Relaxed structures: P63/mcm Ti5Si3(10-10) on Pnma NiSi(111)

2 cells of Ti5Si3(10-10) on 2 of NiSi(111), with [1-210] along [10-1]; the film is strained by +3.6% and −3.5% in the plane and −0.2% along its normal. The learned potential PET-MAD placed the film on the substrate, for up to three pairs of terminations. DFT then relaxed up to 6 Å on each side of the interface, with the rest of the substrate held and the rest of the film rigid, and the same atoms of each slab alone.

The interface (40 Ni, 64 Si and 40 Ti atoms), relaxed in r2SCAN+rVV10:
144
Lattice="4.2806 6.2264 0 -7.9145 6.2264 0 0 0 38.4" pbc="T T F"
Si -3.016 2.707 7.346
Si -4.833 8.934 7.346
Ni -1.384 1.145 7.538
Si -4.794 5.717 7.515
Si 1.303 5.717 7.515
Si -7.133 6.461 7.526
Si -1.036 6.461 7.526
Ni -3.201 7.371 7.538
Ni -2.573 4.868 7.787
Ni -4.39 11.094 7.787
Si -0.727 3.432 7.917
Si -2.544 9.659 7.917
Ni -4.67 3.71 8.654
Ni 1.428 3.71 8.654
Ni -5.527 7.452 8.975
Ni 0.57 7.452 8.975
Si -1.451 1.576 9.719
Si -3.268 7.802 9.719
Ni -7.674 6.249 9.887
Ni -1.576 6.249 9.887
Si -2.973 4.47 10.034
Si -4.79 10.696 10.034
Si -5.417 5.456 10.069
Si 0.68 5.456 10.069
Ni -0.721 3.718 10.285
Ni -2.538 9.944 10.285
Si 0.983 2.192 10.431
Si -0.834 8.418 10.431
Ni -2.88 2.489 11.204
Ni -4.697 8.715 11.204
Ni -3.729 6.234 11.439
Ni 2.368 6.234 11.439
Si -7.58 6.536 12.166
Si -1.482 6.536 12.166
Ni -5.871 5.009 12.378
Ni 0.227 5.009 12.378
Si -1.182 3.246 12.521
Si -2.999 9.472 12.521
Si -3.622 4.249 12.58
Si 2.475 4.249 12.58
Ni 1.067 2.486 12.723
Ni -0.75 8.712 12.723
Si -5.139 7.185 12.934
Si 0.959 7.185 12.934
Ni -1.068 1.265 13.649
Ni -2.902 7.484 13.656
Ni -1.898 5.003 13.911
Ni -3.712 11.218 13.916
Si -5.789 5.266 14.699
Si 0.343 5.309 14.656
Ni -4.076 3.748 14.824
Ni 2.045 3.771 14.82
Si 0.623 2.014 15.036
Si -1.198 8.204 15.038
Si -1.812 3.029 15.087
Si -3.626 9.222 15.124
Ni -5.048 7.454 15.248
Ni 1.069 7.485 15.206
Si -3.318 5.939 15.386
Si 2.808 5.973 15.368
Ni -1.058 6.204 16.197
Ni -7.152 6.259 16.212
Ni -0.103 3.777 16.378
Ni -1.92 9.92 16.477
Si 2.252 4.128 17.05
Si -3.939 4.15 17.076
Ni -2.191 2.65 17.389
Si 0.679 7.109 17.504
Ni -4 8.784 17.454
Si -0.017 1.868 17.625
Ni 2.873 6.328 17.59
Si -5.524 7.053 17.626
Si -1.942 7.866 17.631
Ni -3.34 6.205 17.662
Si -1.522 4.81 18.046
Si -3.426 11.001 18.002
Ni 0.731 5.112 18.316
Ni -0.24 8.811 18.506
Ni -5.512 4.942 18.609
Ni 1.803 2.759 18.743
Ti -3.207 3.979 19.907
Ti -7.252 6.829 19.895
Ti -4.213 6.981 19.95
Ti -0.284 3.677 19.994
Ti 2.366 5.279 20.206
Ti 0.385 6.918 20.263
Ti -1.637 8.486 20.389
Ti -3.609 9.974 20.356
Si -1.672 1.725 20.854
Si -5.583 4.919 20.869
Si -1.853 5.88 20.868
Si -5.868 8.877 20.938
Si 0.552 4.911 22.135
Si 0.23 8.917 22.134
Si -3.783 12.008 22.129
Si -3.433 8.03 22.184
Ti -1.761 3.807 22.541
Ti -3.726 5.368 22.546
Ti 0.173 2.21 22.569
Ti -5.741 6.889 22.556
Ti -5.067 10.024 23.136
Ti -2.101 10.017 23.119
Ti -1.093 6.941 23.169
Ti 1.84 6.899 23.156
Si -1.278 2.36 24.701
Ti -3.871 3.074 24.679
Ti 0.335 4.527 24.679
Si -2.269 5.239 24.695
Si -5.226 5.462 24.693
Ti -7.842 6.174 24.676
Ti -3.63 7.632 24.694
Si -6.235 8.347 24.696
Ti -1.121 6.894 26.294
Ti 1.857 6.923 26.293
Ti -5.079 10.007 26.294
Ti -2.1 10.036 26.293
Ti 0.204 2.236 26.827
Ti -1.773 3.796 26.834
Ti -3.753 5.349 26.827
Ti -5.731 6.909 26.834
Si 0.51 4.903 27.21
Si -3.448 8.016 27.21
Si 0.225 8.91 27.21
Si -3.732 12.023 27.21
Si -1.633 1.813 28.591
Si -5.59 4.926 28.591
Si -1.913 5.775 28.589
Si -5.871 8.888 28.589
Ti 2.345 5.348 28.918
Ti -1.612 8.461 28.918
Ti 0.367 6.909 29.025
Ti -3.59 10.022 29.025
Ti -3.31 3.796 29.527
Ti -0.236 3.793 29.526
Ti -7.268 6.909 29.527
Ti -4.193 6.906 29.526
Ti -1.588 6.157 31.014
Ti 2.318 7.664 31.016
Ti -5.545 9.271 31.014
Ti -1.639 10.778 31.016
Si 3.665 5.346 31.142
Si 1.021 5.364 31.141
Si -2.937 8.477 31.141
Si -0.292 8.459 31.142

The strained slab of P63/mcm Ti5Si3(10-10) alone (24 Si and 40 Ti atoms), relaxed in r2SCAN+rVV10:
64
Lattice="4.2806 6.2264 0 -7.9145 6.2264 0 0 0 25.6" pbc="T T F"
Ti -3.389 3.73 7.247
Ti -0.175 3.828 7.247
Ti -7.347 6.843 7.247
Ti -4.133 6.941 7.246
Ti 0.359 6.89 7.642
Ti -3.598 10.003 7.641
Ti 2.338 5.334 7.675
Ti -1.619 8.448 7.675
Si -1.676 1.822 7.871
Si -5.633 4.935 7.871
Si -1.889 5.735 7.87
Si -5.846 8.848 7.87
Si 0.525 4.915 9.432
Si -3.432 8.028 9.432
Si 0.195 8.866 9.432
Si -3.763 11.979 9.432
Ti 0.197 2.221 9.7
Ti -1.781 3.778 9.722
Ti -3.76 5.334 9.7
Ti -5.738 6.892 9.722
Ti -1.154 6.859 10.288
Ti 1.873 6.922 10.288
Ti -5.112 9.973 10.288
Ti -2.084 10.035 10.288
Si -1.266 2.337 11.887
Ti -3.868 3.059 11.902
Ti 0.305 4.497 11.902
Si -2.297 5.219 11.888
Si -5.223 5.45 11.887
Ti -7.825 6.172 11.902
Ti -3.653 7.61 11.902
Si -6.254 8.332 11.888
Ti -1.13 6.876 13.492
Ti 1.849 6.905 13.491
Ti -5.087 9.989 13.492
Ti -2.108 10.018 13.491
Ti 0.196 2.218 14.025
Ti -1.782 3.778 14.032
Ti -3.761 5.332 14.025
Ti -5.739 6.892 14.032
Si 0.502 4.886 14.408
Si -3.456 7.999 14.408
Si 0.217 8.893 14.408
Si -3.74 12.006 14.408
Si -1.641 1.795 15.789
Si -5.598 4.908 15.789
Si -1.922 5.757 15.787
Si -5.879 8.87 15.787
Ti 2.337 5.33 16.116
Ti -1.62 8.444 16.116
Ti 0.359 6.891 16.223
Ti -3.598 10.004 16.223
Ti -3.319 3.779 16.725
Ti -0.244 3.775 16.724
Ti -7.276 6.892 16.725
Ti -4.201 6.888 16.724
Ti -1.596 6.14 18.212
Ti 2.31 7.647 18.214
Ti -5.553 9.253 18.212
Ti -1.647 10.76 18.214
Si 1.012 5.346 18.339
Si 3.657 5.329 18.341
Si -0.3 8.442 18.341
Si -2.945 8.459 18.339

The interface (40 Ni, 64 Si and 40 Ti atoms), relaxed in r2SCAN+rVV10:
144
Lattice="4.2806 6.2264 0 -7.9145 6.2264 0 0 0 38.4" pbc="T T F"
Ni -5.175 7.168 7.294
Ni 0.923 7.168 7.294
Si -1.191 1.406 7.584
Si -3.008 7.633 7.584
Si -5.209 5.046 7.77
Si 0.888 5.046 7.77
Si -2.879 4.424 7.913
Ni -7.399 6.068 7.903
Ni -1.302 6.068 7.903
Si -4.696 10.65 7.913
Si 1.106 2.139 8.24
Ni -0.696 3.553 8.165
Si -0.711 8.365 8.24
Ni -2.513 9.779 8.165
Ni -2.784 2.45 9.101
Ni -4.601 8.677 9.101
Ni -3.675 6.186 9.311
Ni 2.422 6.186 9.311
Si -7.558 6.534 10.062
Si -1.461 6.534 10.062
Ni -5.838 5 10.208
Ni 0.259 5 10.208
Si -1.139 3.247 10.42
Si -3.596 4.207 10.424
Si 2.502 4.207 10.424
Si -2.955 9.473 10.42
Ni 1.093 2.459 10.592
Ni -0.724 8.685 10.592
Si -5.112 7.145 10.782
Si 0.985 7.145 10.782
Ni -1.063 1.245 11.536
Ni -2.88 7.471 11.536
Ni -1.905 4.991 11.799
Ni -3.722 11.217 11.799
Si -5.763 5.287 12.507
Si 0.335 5.287 12.507
Ni -4.054 3.76 12.718
Ni 2.044 3.76 12.718
Si 0.635 1.997 12.861
Si -1.805 3 12.921
Si -1.182 8.223 12.861
Si -3.622 9.226 12.921
Ni -5.031 7.463 13.064
Ni 1.067 7.463 13.064
Si -3.322 5.936 13.275
Si 2.776 5.936 13.275
Ni -7.176 6.234 14.006
Ni -1.078 6.228 13.975
Ni -0.062 3.759 14.223
Ni -1.937 9.989 14.28
Si -3.971 4.055 15.001
Si 2.151 4.094 15.047
Ni -2.275 2.49 15.129
Ni -4.054 8.764 15.224
Si 0.015 1.778 15.385
Si -5.472 6.993 15.362
Si 0.596 6.968 15.386
Si -1.83 7.96 15.359
Si -1.496 4.659 15.644
Ni -3.236 6.201 15.565
Ni 2.865 6.252 15.593
Si -3.346 10.938 15.811
Ni -5.366 5.005 16.536
Ni 0.778 5.065 16.604
Ni 1.735 2.528 16.721
Ni -0.178 8.728 16.679
Si -2.156 2.773 17.376
Ni -2.289 7.548 17.608
Si -4.02 8.991 17.633
Ni -0.334 1.419 17.654
Ni -1.513 4.945 17.809
Si -3.668 5.806 17.934
Si -6.068 6.789 17.891
Ni -3.294 11.371 18.028
Si -0.211 6.784 18.064
Si 2.236 6.373 18.247
Si -1.659 9.714 18.211
Si 0.237 3.587 18.302
Ni 2.414 4.165 18.443
Ni -3.655 3.58 18.774
Ti -6.1 8.476 19.925
Ti -1.268 2.352 20.005
Ti -5.223 5.428 19.968
Ti -2.088 5.499 20.078
Ti -3.45 10.002 20.295
Ti 0.631 7.052 20.448
Ti -1.434 8.432 20.409
Ti 2.515 5.387 20.616
Si -3.779 7.434 20.831
Si 0.205 4.34 20.857
Si -7.478 6.504 20.895
Si -3.535 3.473 20.983
Si -5.191 9.559 22.213
Si -1.602 10.475 22.196
Si -1.224 6.515 22.265
Si 2.389 7.398 22.292
Ti 0.386 2.327 22.589
Ti -1.611 3.854 22.618
Ti -3.583 5.461 22.622
Ti -5.597 6.939 22.606
Ti 1.05 5.389 23.221
Ti -2.918 8.487 23.2
Ti 0.043 8.515 23.219
Ti -3.914 11.599 23.212
Ti -5.706 4.672 24.74
Ti -5.444 9.243 24.748
Ti -1.732 1.593 24.775
Si -0.139 3.736 24.765
Si -3.094 3.98 24.763
Ti -1.493 6.138 24.769
Si -4.111 6.85 24.768
Si -7.051 7.085 24.758
Ti 1.013 5.396 26.364
Ti -2.944 8.51 26.364
Ti 0.034 8.539 26.363
Ti -3.923 11.652 26.363
Ti 0.361 2.299 26.904
Ti -1.619 3.852 26.897
Ti -3.596 5.412 26.904
Ti -5.576 6.965 26.897
Si -1.313 6.519 27.28
Si 2.359 7.413 27.28
Si -5.271 9.632 27.28
Si -1.598 10.526 27.28
Si -3.456 3.429 28.661
Si 0.221 4.277 28.659
Si -7.413 6.542 28.661
Si -3.736 7.391 28.659
Ti 0.522 6.964 28.988
Ti -3.435 10.077 28.988
Ti 2.502 5.411 29.095
Ti -1.456 8.524 29.095
Ti -1.176 2.299 29.597
Ti -5.133 5.412 29.597
Ti -2.059 5.409 29.596
Ti -6.016 8.522 29.596
Ti -3.785 3.054 31.086
Ti 0.547 4.66 31.084
Ti -7.743 6.167 31.086
Ti -3.411 7.773 31.084
Si -0.802 6.98 31.211
Si 1.842 6.962 31.213
Si -4.76 10.093 31.211
Si -2.115 10.075 31.213

The interface (40 Ni, 64 Si and 40 Ti atoms), relaxed in r2SCAN+rVV10:
144
Lattice="4.2806 6.2264 0 -7.9145 6.2264 0 0 0 38.4" pbc="T T F"
Ni 1.601 3.507 7.198
Ni -0.216 9.733 7.198
Ni -5.246 7.321 7.594
Ni 0.852 7.321 7.594
Si -1.274 1.474 7.957
Si -3.092 7.7 7.957
Si -2.858 4.412 8.312
Si -5.335 5.252 8.257
Si 0.762 5.252 8.257
Ni -7.493 6.112 8.325
Ni -1.395 6.112 8.325
Si -4.675 10.638 8.312
Ni -0.702 3.598 8.613
Ni -2.519 9.825 8.613
Si 1.026 2.068 8.749
Si -0.791 8.295 8.749
Ni -2.786 2.448 9.55
Ni -4.603 8.675 9.55
Ni -3.705 6.184 9.678
Ni 2.393 6.184 9.678
Si -7.578 6.51 10.515
Si -1.48 6.51 10.515
Ni -5.837 5.004 10.654
Ni 0.26 5.004 10.654
Si -3.593 4.221 10.843
Si 2.504 4.22 10.843
Si -1.138 3.248 10.85
Si -2.955 9.474 10.85
Ni 1.095 2.46 11.023
Ni -0.722 8.687 11.023
Si -5.106 7.143 11.213
Si 0.991 7.142 11.213
Ni -1.069 1.246 11.969
Ni -2.886 7.473 11.969
Ni -1.907 4.987 12.237
Ni -3.724 11.213 12.237
Si -5.763 5.287 12.943
Si 0.335 5.287 12.943
Ni -4.054 3.76 13.154
Ni 2.044 3.76 13.154
Si 0.635 1.997 13.297
Si -1.182 8.223 13.297
Si -1.805 3 13.356
Si -3.622 9.226 13.356
Ni -5.031 7.463 13.499
Ni 1.067 7.463 13.499
Si -3.335 5.922 13.729
Si 2.752 5.915 13.681
Ni -7.166 6.228 14.407
Ni -1.073 6.249 14.415
Ni -0.086 3.781 14.661
Ni -1.934 9.993 14.696
Si -3.956 4.02 15.478
Si 2.099 4.119 15.504
Si 0.046 1.77 15.683
Ni -4.087 8.783 15.691
Ni -2.197 2.534 15.756
Si -5.44 6.956 15.799
Ni 2.812 6.295 15.891
Si 0.574 6.987 15.897
Si -1.813 7.987 15.86
Ni -3.244 6.188 15.966
Si -1.489 4.691 16.113
Si -3.37 10.98 16.152
Ni -5.332 5.006 17.021
Ni 1.675 2.534 17.145
Ni 0.705 5.037 17.227
Ni -0.098 8.751 17.271
Ni -0.48 1.462 17.793
Ni -2.879 7.783 17.853
Ni -1.694 5.663 18.037
Si -2.173 3.156 18.095
Si -4.311 9.414 18.088
Si 2.502 6.086 18.189
Si -6.184 6.781 18.283
Ni -3.337 11.356 18.371
Si -1.765 9.659 18.491
Si -3.813 5.857 18.718
Si 0.17 6.9 18.701
Si 0.326 3.134 18.864
Ti -3.831 3.256 20.144
Ti 1.958 4.684 20.072
Ti -1.112 4.853 20.126
Ti -2.015 7.772 20.126
Ti -5.052 7.973 20.117
Ti -1.764 1.767 20.348
Ti -5.736 4.973 20.496
Ti -7.728 6.493 20.465
Si -3.625 9.943 20.925
Si 0.487 2.798 21.144
Si -3.466 5.882 21.105
Si 0.338 6.813 21.081
Si -1.989 3.71 22.264
Si 2.642 5.996 22.279
Si -5.903 6.875 22.331
Si -1.25 9.088 22.264
Ti 0.368 4.818 22.735
Ti -1.587 6.396 22.701
Ti -3.566 7.98 22.71
Ti -5.514 9.552 22.699
Ti -2.937 11.072 23.238
Ti -0.307 1.704 23.33
Ti -4.277 4.844 23.309
Ti 1.031 7.965 23.295
Si 0.894 3.399 24.849
Ti -1.732 4.109 24.818
Ti 2.481 5.572 24.821
Si -3.066 6.516 24.843
Ti -5.67 7.244 24.84
Ti -1.467 8.69 24.818
Si -4.071 9.412 24.845
Si -0.13 6.285 24.851
Ti -0.266 1.75 26.441
Ti -4.223 4.864 26.441
Ti 1.036 7.948 26.441
Ti -2.921 11.061 26.441
Ti 0.384 4.85 26.981
Ti -1.596 6.403 26.974
Ti -3.573 7.963 26.981
Ti -5.553 9.516 26.974
Si -1.898 3.738 27.357
Si 2.667 5.957 27.358
Si -5.855 6.851 27.357
Si -1.29 9.07 27.358
Si 0.525 2.867 28.739
Si -3.433 5.98 28.739
Si 0.244 6.829 28.737
Si -3.713 9.942 28.737
Ti -3.735 3.289 29.066
Ti -7.693 6.402 29.066
Ti -1.756 1.736 29.172
Ti -5.713 4.849 29.172
Ti -1.153 4.85 29.675
Ti 1.921 4.847 29.674
Ti -5.11 7.963 29.675
Ti -2.036 7.96 29.674
Ti 0.195 2.492 31.163
Ti -3.762 5.605 31.163
Ti 0.57 7.212 31.162
Ti -3.388 10.325 31.162
Si -2.415 3.287 31.29
Si -6.373 6.4 31.29
Si 3.178 6.418 31.288
Si -0.779 9.531 31.288
